Relaxed structures: Im-3m Cr(110) on P63/mmc AuSn(10-11)

5 cells of Cr(110) on 2 of AuSn(10-11), with [1-12] along [2-1-1-3]; the film is strained by −0.8% and −4.5% in the plane and +2.9% along its normal. The learned potential PET-MAD placed the film on the substrate, for up to three pairs of terminations. DFT then relaxed up to 6 Å on each side of the interface, with the rest of the substrate held and the rest of the film rigid, and the same atoms of each slab alone.

The interface (Au16Cr60Sn16), relaxed in r2SCAN+rVV10:
92
Lattice="2.1671 6.7296 0 -8.6686 0 0 0 0 38.4" pbc="T T F"
Sn -6.498 1.294 7.518
Sn -2.164 1.294 7.518
Au -4.325 3.176 7.826
Au 0.009 3.176 7.826
Sn -6.492 4.809 7.896
Sn -2.158 4.809 7.896
Au -4.334 0.571 9.243
Au 0.001 0.571 9.243
Sn -4.332 3.061 10.624
Sn 0.003 3.061 10.624
Au -6.5 4.897 10.807
Au -2.166 4.897 10.807
Sn -6.499 0.035 11.018
Sn -2.165 0.035 11.018
Au -6.501 2.542 12.392
Au -2.167 2.542 12.392
Au -6.643 0.158 13.749
Sn -2.217 5.128 13.689
Sn -6.651 5.024 13.822
Au -2.301 0.164 14.091
Sn -0.116 1.904 14.224
Sn -4.305 2.202 14.221
Au -0.164 4.285 15.534
Au -4.328 4.716 15.498
Sn -6.053 0.954 16.336
Sn -1.769 3.221 17.636
Sn 0.345 5.875 17.669
Sn -5.184 3.636 17.788
Au -3.607 1.255 17.862
Au -7.767 2.634 17.851
Au -2.952 5.639 17.943
Au -5.715 6.469 17.987
Cr -1.618 1.768 20.095
Cr -0.1 3.817 20.125
Cr -0.969 6.471 20.139
Cr -5.503 0.466 20.16
Cr -7.881 1.152 20.236
Cr -3.989 2.487 20.222
Cr -6.377 3.161 20.212
Cr -4.817 5.158 20.201
Cr 1.436 5.826 20.203
Cr -2.453 4.451 20.256
Cr -1.177 0.443 22.261
Cr -3.548 1.12 22.263
Cr -5.933 1.801 22.286
Cr 0.342 2.472 22.268
Cr -2.025 3.128 22.281
Cr -4.419 3.817 22.297
Cr -6.801 4.488 22.271
Cr -0.511 5.16 22.274
Cr -2.895 5.841 22.281
Cr -5.281 6.51 22.281
Cr -5.497 0.452 24.377
Cr -7.886 1.122 24.374
Cr -1.599 1.794 24.374
Cr -3.981 2.469 24.378
Cr -6.369 3.142 24.378
Cr -0.08 3.814 24.375
Cr -2.463 4.489 24.376
Cr -4.849 5.162 24.379
Cr 1.435 5.834 24.375
Cr -0.947 6.507 24.374
Cr -1.164 0.45 26.474
Cr -3.548 1.123 26.474
Cr -5.932 1.796 26.474
Cr 0.352 2.469 26.474
Cr -2.031 3.142 26.474
Cr -4.415 3.815 26.474
Cr -6.799 4.488 26.474
Cr -0.514 5.161 26.474
Cr -2.898 5.834 26.474
Cr -5.282 6.507 26.474
Cr -5.499 0.45 28.622
Cr -7.883 1.123 28.622
Cr -1.598 1.796 28.622
Cr -3.982 2.469 28.622
Cr -6.366 3.142 28.622
Cr -0.081 3.815 28.622
Cr -2.465 4.488 28.622
Cr -4.849 5.161 28.622
Cr 1.436 5.834 28.622
Cr -0.948 6.507 28.622
Cr -1.164 0.45 30.769
Cr -3.548 1.123 30.769
Cr -5.932 1.796 30.769
Cr 0.352 2.469 30.769
Cr -2.031 3.142 30.769
Cr -4.415 3.815 30.769
Cr -6.799 4.488 30.769
Cr -0.514 5.161 30.769
Cr -2.898 5.834 30.769
Cr -5.282 6.507 30.769

The strained slab of Im-3m Cr(110) alone (Cr60), relaxed in r2SCAN+rVV10:
60
Lattice="2.1671 6.7296 0 -8.6686 0 0 0 0 24" pbc="T T F"
Cr -5.496 0.454 6.75
Cr -7.88 1.127 6.75
Cr -1.595 1.8 6.75
Cr -3.979 2.473 6.75
Cr -6.363 3.146 6.75
Cr -0.078 3.819 6.75
Cr -2.462 4.492 6.75
Cr -4.846 5.165 6.75
Cr 1.439 5.838 6.75
Cr -0.945 6.511 6.75
Cr -1.162 0.454 8.857
Cr -3.546 1.127 8.857
Cr -5.93 1.8 8.857
Cr 0.355 2.473 8.857
Cr -2.029 3.146 8.857
Cr -4.413 3.819 8.857
Cr -6.797 4.492 8.857
Cr -0.512 5.165 8.857
Cr -2.896 5.838 8.857
Cr -5.28 6.511 8.857
Cr -5.497 0.454 10.964
Cr -7.88 1.127 10.964
Cr -1.596 1.8 10.964
Cr -3.98 2.473 10.964
Cr -6.363 3.146 10.964
Cr -0.079 3.819 10.964
Cr -2.463 4.492 10.964
Cr -4.846 5.165 10.964
Cr 1.438 5.838 10.964
Cr -0.946 6.511 10.964
Cr -1.162 0.454 13.074
Cr -3.546 1.127 13.074
Cr -5.93 1.8 13.074
Cr 0.355 2.473 13.074
Cr -2.029 3.146 13.074
Cr -4.413 3.819 13.074
Cr -6.797 4.492 13.074
Cr -0.512 5.165 13.074
Cr -2.896 5.838 13.074
Cr -5.28 6.511 13.074
Cr -5.497 0.454 15.221
Cr -7.88 1.127 15.221
Cr -1.596 1.8 15.221
Cr -3.98 2.473 15.221
Cr -6.364 3.146 15.221
Cr -0.079 3.819 15.221
Cr -2.463 4.492 15.221
Cr -4.846 5.165 15.221
Cr 1.438 5.838 15.221
Cr -0.946 6.511 15.221
Cr -1.162 0.454 17.368
Cr -3.546 1.127 17.368
Cr -5.93 1.8 17.368
Cr 0.355 2.473 17.368
Cr -2.029 3.146 17.368
Cr -4.413 3.819 17.368
Cr -6.797 4.492 17.368
Cr -0.512 5.165 17.368
Cr -2.896 5.838 17.368
Cr -5.28 6.511 17.368

The interface (Au16Cr60Sn16), relaxed in r2SCAN+rVV10:
92
Lattice="2.1671 6.7296 0 -8.6686 0 0 0 0 38.4" pbc="T T F"
Au -4.337 5.425 7.453
Au -0.002 5.425 7.453
Sn -6.502 1.193 8.247
Sn -2.167 1.193 8.247
Au -4.334 2.871 8.562
Au 0 2.871 8.562
Sn -6.503 4.655 8.897
Sn -2.168 4.655 8.897
Au -4.338 0.54 10.15
Au -0.004 0.54 10.15
Sn -4.333 3.048 11.478
Sn 0.001 3.048 11.478
Au -6.501 4.888 11.695
Au -2.167 4.888 11.695
Sn -6.502 0.018 11.928
Sn -2.168 0.018 11.928
Au -6.501 2.542 13.251
Au -2.167 2.542 13.251
Sn -6.441 5.139 14.451
Sn -2.122 5.204 14.462
Au -2.091 0.274 14.832
Au -6.581 0.322 14.954
Sn -0.017 2.188 15.071
Sn -4.337 1.971 15.196
Au -4.251 4.52 16.131
Au 0.19 4.674 16.302
Sn -7.394 0.078 17.788
Sn -2.148 0.379 17.766
Au -4.829 1.18 17.94
Sn -6.208 3.737 17.893
Sn -2.159 4.651 17.895
Au -0.288 2.492 17.965
Cr -2.602 1.833 20.14
Cr -0.209 1.096 20.223
Cr 0.447 5.827 20.245
Cr -1.913 6.509 20.173
Cr -6.454 0.474 20.297
Cr -4.978 2.516 20.288
Cr -7.384 3.158 20.279
Cr -1.078 3.813 20.295
Cr -3.484 4.501 20.292
Cr -5.825 5.198 20.253
Cr -2.159 0.461 22.315
Cr -4.526 1.141 22.332
Cr -6.931 1.807 22.35
Cr -0.648 2.467 22.334
Cr -3.026 3.152 22.345
Cr -1.502 5.175 22.347
Cr -3.878 5.854 22.346
Cr -6.269 6.516 22.348
Cr -5.413 3.833 22.356
Cr 0.879 4.495 22.351
Cr -6.487 0.463 24.444
Cr -0.209 1.133 24.442
Cr -2.589 1.807 24.439
Cr -4.974 2.48 24.443
Cr -7.361 3.152 24.445
Cr -1.075 3.825 24.442
Cr -3.456 4.501 24.444
Cr -5.839 5.173 24.445
Cr 0.444 5.846 24.441
Cr -1.935 6.52 24.44
Cr -2.156 0.462 26.541
Cr -4.54 1.135 26.541
Cr -6.924 1.808 26.541
Cr -0.639 2.481 26.541
Cr -3.023 3.154 26.541
Cr -5.407 3.827 26.541
Cr 0.878 4.5 26.541
Cr -1.506 5.173 26.541
Cr -3.89 5.846 26.541
Cr -6.274 6.519 26.541
Cr -6.491 0.462 28.688
Cr -0.206 1.135 28.688
Cr -2.59 1.808 28.688
Cr -4.974 2.481 28.688
Cr -7.358 3.154 28.688
Cr -1.073 3.827 28.688
Cr -3.457 4.5 28.688
Cr -5.841 5.173 28.688
Cr 0.444 5.846 28.688
Cr -1.94 6.519 28.688
Cr -2.156 0.462 30.835
Cr -4.54 1.135 30.835
Cr -6.924 1.808 30.835
Cr -0.639 2.481 30.835
Cr -3.023 3.154 30.835
Cr -5.407 3.827 30.835
Cr 0.878 4.5 30.835
Cr -1.506 5.173 30.835
Cr -3.89 5.846 30.835
Cr -6.274 6.519 30.835
